Relaxed point defects in PbY4Sb3 (I4/mmm)

Each is one defect in a periodic cell, named by the atoms that it adds and removes. Nearby atoms may have rearranged, and its site needn't be the most stable one. Unless it was free, the lattice is the bulk crystal's, which may come from another functional.

One interstitial H atom (HPb4Sb12Y16), relaxed in r2SCAN+rVV10 with the lattice free:
33
Lattice="-6.1986 6.1986 0 -6.1988 -0.0002 -12.4207 -24.798 -0.0036 -24.84" pbc="T T T"
Sb -31.044 3.06 -34.213
Sb -34.127 6.143 -34.213
H -28.898 2.09 -32.088
Y -27.936 0.03 -31.101
Y -30.959 3.053 -31.101
Sb -31.035 6.152 -31.095
Sb -24.851 3.057 -28.01
Sb -27.931 6.137 -28.01
Y -31.033 6.154 -28.017
Y -27.96 3.028 -27.851
Y -24.834 3.047 -24.891
Sb -21.739 3.051 -24.868
Pb -24.842 6.146 -24.887
Y -27.941 6.154 -24.891
Y -21.747 3.043 -21.767
Sb -18.646 3.06 -21.787
Sb -21.73 6.144 -21.787
Y -24.83 6.159 -21.753
Y -15.546 0.085 -18.7
Y -18.506 3.045 -18.7
Sb -18.649 6.141 -18.675
Pb -21.583 3.207 -18.533
Sb -12.441 3.059 -15.573
Y -18.638 6.152 -15.599
Sb -15.532 6.15 -15.573
Y -15.538 3.053 -15.53
Y -12.443 3.048 -12.462
Y -15.543 6.148 -12.462
Pb -12.442 6.149 -12.471
Sb -9.34 3.053 -12.412
Y -9.339 3.054 -9.352
Y -12.436 6.155 -9.34
Pb -9.258 3.134 -6.241
